Relaxed crystal structures

TiGeTe6 (C2/m), relaxed in r2SCAN+D4:
{"group": "C2/m", "cell": {"a": 14.406, "b": 3.92, "c": 17.7, "beta": 104.96}, "sites": [["Ti", "4i", 0.2356, 0, 0.2604], ["Ge", "4i", 0.2203, 0, 0.4069], ["Te", "4i", 0.0907, 0, 0.1171], ["Te", "4i", 0.1291, 0, 0.6544], ["Te", "4i", 0.1835, 0, 0.819], ["Te", "4i", 0.3451, 0, 0.9799], ["Te", "4i", 0.3736, 0, 0.5361], ["Te", "4i", 0.4137, 0, 0.7455]]}

PtGeTe (Pca21), relaxed in r2SCAN+D4:
{"group": "Pca2_1", "cell": {"a": 6.271, "b": 6.319, "c": 6.257}, "sites": [["Pt", "4a", 0.015, 0.2304, 0], ["Ge", "4a", 0.6255, 0.8828, 0.6313], ["Te", "4a", 0.3806, 0.6371, 0.3868]]}

GeAs2Te4 (R-3m), relaxed in r2SCAN+D4:
{"group": "R-3m", "cell": {"a": 4.094, "c": 39.983}, "sites": [["Ge", "3a", 0, 0, 0], ["As", "6c", 0, 0, 0.4233], ["Te", "6c", 0, 0, 0.1289], ["Te", "6c", 0, 0, 0.2898]]}

PtGeTe (P213), relaxed in r2SCAN+D4:
{"group": "P2_13", "cell": {"a": 6.275}, "sites": [["Pt", "4a", 0.0143, 0.0143, 0.0143], ["Ge", "4a", 0.6214, 0.6214, 0.6214], ["Te", "4a", 0.3768, 0.3768, 0.3768]]}

ScGeTe3 (R-3), relaxed in r2SCAN+D4:
{"group": "R-3", "cell": {"a": 7.099, "c": 21.582}, "sites": [["Sc", "6c", 0, 0, 0.3338], ["Ge", "6c", 0, 0, 0.0554], ["Te", "18f", -0.0011, 0.3508, 0.0863]]}

GeSbTe3 (R-3), relaxed in r2SCAN+D4:
{"group": "R-3", "cell": {"a": 7.278, "c": 21.642}, "sites": [["Sb", "6c", 0, 0, 0.3335], ["Ge", "6c", 0, 0, 0.0555], ["Te", "18f", -0.002, 0.3393, 0.0911]]}

YGeTe3 (R-3), relaxed in r2SCAN+D4:
{"group": "R-3", "cell": {"a": 7.333, "c": 21.964}, "sites": [["Y", "6c", 0, 0, 0.3333], ["Ge", "6c", 0, 0, 0.0548], ["Te", "18f", 0.0004, 0.3384, 0.0885]]}

Ge3Te2Se (P3m1), relaxed in r2SCAN+D4:
{"group": "P3m1", "cell": {"a": 4.092, "c": 10.885}, "sites": [["Ge", "1a", 0, 0, 0], ["Se", "1b", "1/3", "2/3", 0.1132], ["Ge", "1c", "2/3", "1/3", 0.3073], ["Te", "1a", 0, 0, 0.4433], ["Ge", "1b", "1/3", "2/3", 0.657], ["Te", "1c", "2/3", "1/3", 0.7933]]}

Ge3Te2Se (P3m1), relaxed in r2SCAN:
{"group": "P3m1", "cell": {"a": 4.103, "c": 10.9}, "sites": [["Ge", "1a", 0, 0, 0], ["Se", "1b", "1/3", "2/3", 0.1131], ["Ge", "1c", "2/3", "1/3", 0.3107], ["Te", "1a", 0, 0, 0.4471], ["Ge", "1b", "1/3", "2/3", 0.6572], ["Te", "1c", "2/3", "1/3", 0.7931]]}

Ge2SiTe3 (P3m1), relaxed in r2SCAN:
{"group": "P3m1", "cell": {"a": 4.145, "c": 10.946}, "sites": [["Si", "1a", 0, 0, 0], ["Te", "1b", "1/3", "2/3", 0.1258], ["Ge", "1c", "2/3", "1/3", 0.3371], ["Te", "1a", 0, 0, 0.4701], ["Ge", "1b", "1/3", "2/3", 0.6792], ["Te", "1c", "2/3", "1/3", 0.8133]]}

Ge5Te4S (R3m), relaxed in r2SCAN+D4:
{"group": "R3m", "cell": {"a": 4.098, "c": 54.571}, "sites": [["Ge", "3a", 0, 0, 0], ["S", "3a", 0, 0, 0.6861], ["Ge", "3a", 0, 0, 0.3897], ["Te", "3a", 0, 0, 0.0834], ["Ge", "3a", 0, 0, 0.7928], ["Te", "3a", 0, 0, 0.4865], ["Ge", "3a", 0, 0, 0.1958], ["Te", "3a", 0, 0, 0.8895], ["Ge", "3a", 0, 0, 0.5986], ["Te", "3a", 0, 0, 0.2924]]}

Ge3Te2Se (P3m1), relaxed in r2SCAN+D4:
{"group": "P3m1", "cell": {"a": 4.093, "c": 21.83}, "sites": [["Ge", "1a", 0, 0, 0], ["Se", "1b", "1/3", "2/3", 0.0564], ["Ge", "1c", "2/3", "1/3", 0.1526], ["Se", "1a", 0, 0, 0.2095], ["Ge", "1b", "1/3", "2/3", 0.3066], ["Te", "1c", "2/3", "1/3", 0.3745], ["Ge", "1a", 0, 0, 0.4811], ["Te", "1b", "1/3", "2/3", 0.5488], ["Ge", "1c", "2/3", "1/3", 0.6551], ["Te", "1a", 0, 0, 0.7227], ["Ge", "1b", "1/3", "2/3", 0.829], ["Te", "1c", "2/3", "1/3", 0.8969]]}

Ge3As2Te3 (R3m), relaxed in r2SCAN:
{"group": "R3m", "cell": {"a": 4.034, "c": 45.628}, "sites": [["As", "3a", 0, 0, 0], ["As", "3a", 0, 0, 0.3595], ["Ge", "3a", 0, 0, 0.7355], ["Te", "3a", 0, 0, 0.1014], ["Ge", "3a", 0, 0, 0.4888], ["Te", "3a", 0, 0, 0.8547], ["Ge", "3a", 0, 0, 0.243], ["Te", "3a", 0, 0, 0.6086]]}

Pt2GeSiTe2 (P21), relaxed in r2SCAN:
{"group": "P2_1", "cell": {"a": 6.248, "b": 6.246, "c": 6.249, "beta": 90.51}, "sites": [["Pt", "2a", 0.0134, 0.016, 0.7756], ["Pt", "2a", 0.475, 0.9776, 0.2621], ["Ge", "2a", 0.6226, 0.6161, 0.3705], ["Si", "2a", 0.8833, 0.377, 0.8692], ["Te", "2a", 0.3771, 0.3718, 0.1248], ["Te", "2a", 0.1233, 0.6178, 0.6293]]}

Rh2Ge3Te3 (R-3), relaxed in r2SCAN:
{"group": "R-3", "cell": {"a": 12.766, "c": 7.748}, "sites": [["Rh", "3b", 0, 0, 0.5], ["Rh", "9d", 0.5, 0, 0.5], ["Te", "18f", 0.1664, -0.0204, 0.3268], ["Ge", "18f", 0.0535, -0.2171, 0.1079]]}

Ge3Ir2Te3 (R-3), relaxed in r2SCAN+D4:
{"group": "R-3", "cell": {"a": 12.662, "c": 7.828}, "sites": [["Ir", "3b", 0, 0, 0.5], ["Ir", "9d", 0.5, 0, 0.5], ["Ge", "18f", 0.16, -0.0002, 0.326], ["Te", "18f", 0.0706, -0.2107, 0.1387]]}

Ge5Te4Se (R3m), relaxed in r2SCAN+D4:
{"group": "R3m", "cell": {"a": 4.128, "c": 54.905}, "sites": [["Ge", "3a", 0, 0, 0], ["Se", "3a", 0, 0, 0.6887], ["Ge", "3a", 0, 0, 0.3937], ["Te", "3a", 0, 0, 0.087], ["Ge", "3a", 0, 0, 0.7957], ["Te", "3a", 0, 0, 0.489], ["Ge", "3a", 0, 0, 0.1975], ["Te", "3a", 0, 0, 0.8908], ["Ge", "3a", 0, 0, 0.5993], ["Te", "3a", 0, 0, 0.2927]]}
